Relaxed structures: P63/mmc AuSn(0001) on Fm-3m Cu(111)

1 cell of AuSn(0001) on 3 of Cu(111), with [2-1-10] along [1-21]; the film is strained by +0.9% and +0.9% in the plane and −0.4% along its normal. The learned potential PET-MAD placed the film on the substrate, for up to three pairs of terminations. DFT then relaxed up to 6 Å on each side of the interface, with the rest of the substrate held and the rest of the film rigid, and the same atoms of each slab alone.

The interface (5 Au, 18 Cu and 5 Sn atoms), relaxed in r2SCAN+rVV10:
28
Lattice="0 4.3716 0 -3.7859 -2.1858 0 0 0 38.4" pbc="T T F"
Cu -3.785 0.724 6.935
Cu -1.261 0.724 6.935
Cu -2.523 2.909 6.935
Cu -2.524 1.452 8.963
Cu 0 1.452 8.963
Cu -1.262 3.638 8.963
Cu -2.519 0.002 10.995
Cu -3.781 2.188 10.995
Cu -1.257 2.188 10.995
Cu -2.524 -1.455 13.043
Cu -3.785 0.73 13.045
Cu -1.261 0.732 13.043
Cu -1.274 -0.716 15.089
Cu -2.528 1.464 15.09
Cu -0.005 1.459 15.093
Cu -2.502 -0.012 17.134
Cu -0.001 0.034 17.13
Cu -1.295 2.173 17.12
Au -0.022 2.913 19.189
Sn -1.299 0.706 20.436
Au -0.054 2.871 21.906
Sn -2.586 2.865 23.216
Au -0.038 2.903 24.662
Sn -1.3 0.717 26.054
Au -0.042 2.904 27.453
Sn -2.564 -1.465 28.873
Au -0.039 2.91 30.312
Sn -1.301 0.723 31.459

The strained slab of P63/mmc AuSn(0001) alone (5 Au and 5 Sn atoms), relaxed in r2SCAN+rVV10:
10
Lattice="0 4.3716 0 -3.7859 -2.1858 0 0 0 25.6" pbc="T T F"
Au -0.546 2.056 6.753
Sn -1.77 -0.061 7.644
Au -3.738 0.903 9.362
Sn -2.535 -1.394 10.687
Au -0.06 2.885 12.141
Sn -1.322 0.699 13.532
Au -0.063 2.886 14.931
Sn -2.586 -1.483 16.351
Au -0.061 2.892 17.791
Sn -1.323 0.705 18.937

The interface (5 Au, 18 Cu and 5 Sn atoms), relaxed in r2SCAN+rVV10:
28
Lattice="0 4.3716 0 -3.7859 -2.1858 0 0 0 38.4" pbc="T T F"
Cu -3.785 0.724 6.88
Cu -1.261 0.724 6.88
Cu -2.523 2.909 6.88
Cu -2.524 1.452 8.907
Cu 0 1.452 8.907
Cu -1.262 3.638 8.907
Cu -2.519 0.002 10.94
Cu -3.781 2.188 10.94
Cu -1.257 2.188 10.94
Cu -3.779 0.733 12.986
Cu -1.257 0.73 12.985
Cu -2.516 2.912 12.986
Cu -3.778 -0.718 15.025
Cu -1.263 -0.719 15.024
Cu -2.521 1.458 15.041
Cu -3.773 -2.17 17.058
Cu -2.534 0.007 17.099
Cu -1.257 2.18 17.062
Sn -1.169 3.631 19.282
Au -3.696 -0.744 20.343
Sn -2.432 1.443 21.794
Au -3.669 -0.706 23.18
Sn -1.133 3.682 24.567
Au -3.657 -0.69 25.958
Sn -2.393 1.499 27.395
Au -3.655 -0.684 28.738
Sn -1.141 3.679 30.378
Au -3.668 -0.695 31.525

The strained slab of P63/mmc AuSn(0001) alone (5 Au and 5 Sn atoms), relaxed in r2SCAN+rVV10:
10
Lattice="0 4.3716 0 -3.7859 -2.1858 0 0 0 25.6" pbc="T T F"
Sn -1.17 3.617 6.677
Au -3.699 -0.763 7.802
Sn -2.432 1.431 9.203
Au -3.673 -0.722 10.641
Sn -1.152 3.642 12.023
Au -3.676 -0.73 13.415
Sn -2.412 1.46 14.851
Au -3.674 -0.723 16.195
Sn -1.16 3.639 17.834
Au -3.687 -0.735 18.981
